Relaxed structures from a DFT study of the reaction H* + H* → H2(g) (recombinative desorption) at neighbouring atoms of two dimers in one row (Si-H and Si-H) on H-covered Si(001)-2×1

They can include metastable forms and reference structures, such as a clean host or a free molecule. Learned potentials proposed many of the starting structures, and made any amorphous part.

A slab (H48Si112), relaxed in r2SCAN+rVV10 with the first 64 atoms held:
160
Lattice="15.3748 0 0 0 15.3748 0 0 0 25" pbc="T T F"
H 1.922 0.789 6
H 5.766 0.789 6
H 9.609 0.789 6
H 13.453 0.789 6
H 1.922 3.055 6
H 5.766 3.055 6
H 9.609 3.055 6
H 13.453 3.055 6
H 1.922 4.633 6
H 5.766 4.633 6
H 9.609 4.633 6
H 13.453 4.633 6
H 1.922 6.899 6
H 5.766 6.899 6
H 9.609 6.899 6
H 13.453 6.899 6
H 1.922 8.476 6
H 5.766 8.476 6
H 9.609 8.476 6
H 13.453 8.476 6
H 1.922 10.742 6
H 5.766 10.742 6
H 9.609 10.742 6
H 13.453 10.742 6
H 1.922 12.32 6
H 5.766 12.32 6
H 9.609 12.32 6
H 13.453 12.32 6
H 1.922 14.586 6
H 5.766 14.586 6
H 9.609 14.586 6
H 13.453 14.586 6
Si 1.922 1.922 6.968
Si 5.766 1.922 6.968
Si 9.609 1.922 6.968
Si 13.453 1.922 6.968
Si 1.922 5.766 6.968
Si 5.766 5.766 6.968
Si 9.609 5.766 6.968
Si 13.453 5.766 6.968
Si 1.922 9.609 6.968
Si 5.766 9.609 6.968
Si 9.609 9.609 6.968
Si 13.453 9.609 6.968
Si 1.922 13.453 6.968
Si 5.766 13.453 6.968
Si 9.609 13.453 6.968
Si 13.453 13.453 6.968
Si 0 1.922 8.327
Si 3.844 1.922 8.327
Si 7.687 1.922 8.327
Si 11.531 1.922 8.327
Si 0 5.766 8.327
Si 3.844 5.766 8.327
Si 7.687 5.766 8.327
Si 11.531 5.766 8.327
Si 0 9.609 8.327
Si 3.844 9.609 8.327
Si 7.687 9.609 8.327
Si 11.531 9.609 8.327
Si 0 13.453 8.327
Si 3.844 13.453 8.327
Si 7.687 13.453 8.327
Si 11.531 13.453 8.327
Si 3.878 0 9.685
Si 7.654 0 9.685
Si 11.564 0.001 9.684
Si 15.342 0 9.684
Si 3.878 3.844 9.683
Si 7.655 3.843 9.684
Si 11.563 3.844 9.684
Si 15.342 3.844 9.684
Si 3.877 7.687 9.685
Si 7.653 7.687 9.685
Si 11.565 7.688 9.685
Si 15.342 7.688 9.685
Si 3.878 11.531 9.684
Si 7.655 11.531 9.685
Si 11.564 11.532 9.684
Si 15.343 11.531 9.684
Si 1.923 0 10.958
Si 9.609 0.001 10.959
Si 1.923 3.845 10.958
Si 9.609 3.843 10.959
Si 1.922 7.688 10.957
Si 9.609 7.687 10.957
Si 1.922 11.532 10.958
Si 9.61 11.532 10.958
Si 5.766 0 11.128
Si 13.454 0.001 11.125
Si 5.767 3.843 11.125
Si 13.453 3.844 11.126
Si 5.765 7.686 11.128
Si 13.453 7.687 11.126
Si 5.766 11.531 11.127
Si 13.453 11.532 11.125
Si 1.923 1.922 12.273
Si 9.609 1.923 12.276
Si 1.921 5.766 12.274
Si 9.609 5.767 12.273
Si 1.921 9.609 12.273
Si 9.607 9.608 12.272
Si 1.923 13.452 12.274
Si 9.609 13.453 12.274
Si 5.766 1.922 12.528
Si 13.454 1.922 12.527
Si 5.766 5.763 12.528
Si 13.452 5.765 12.528
Si 5.764 9.609 12.529
Si 13.453 9.61 12.526
Si 5.765 13.452 12.528
Si 13.453 13.454 12.526
Si 0.109 1.921 13.766
Si 3.734 1.923 13.768
Si 7.797 1.923 13.769
Si 11.422 1.923 13.768
Si 0.109 5.767 13.768
Si 3.733 5.766 13.766
Si 7.796 5.766 13.768
Si 11.422 5.766 13.768
Si 0.108 9.611 13.765
Si 3.734 9.61 13.769
Si 7.796 9.61 13.767
Si 11.42 9.611 13.765
Si 0.11 13.454 13.766
Si 3.734 13.453 13.768
Si 7.796 13.453 13.769
Si 11.423 13.453 13.765
Si 0.718 0 14.988
Si 3.126 0.001 14.988
Si 8.406 0 14.989
Si 10.815 0 14.987
Si 0.717 3.844 14.988
Si 3.125 3.846 14.988
Si 8.407 3.845 14.988
Si 10.815 3.844 14.987
Si 0.717 7.689 14.986
Si 3.126 7.688 14.988
Si 8.406 7.689 14.987
Si 10.813 7.689 14.987
Si 0.718 11.533 14.986
Si 3.125 11.531 14.988
Si 8.406 11.532 14.987
Si 10.815 11.531 14.987
H 0.182 0.002 16.381
H 3.662 0.001 16.381
H 7.87 0 16.382
H 11.351 0.003 16.38
H 0.18 3.844 16.381
H 3.661 3.847 16.382
H 7.872 3.846 16.382
H 11.349 3.845 16.382
H 0.182 7.691 16.38
H 3.66 7.687 16.382
H 7.871 7.688 16.381
H 11.347 7.69 16.381
H 0.181 11.534 16.38
H 3.661 11.535 16.381
H 7.869 11.528 16.38
H 11.35 11.529 16.38
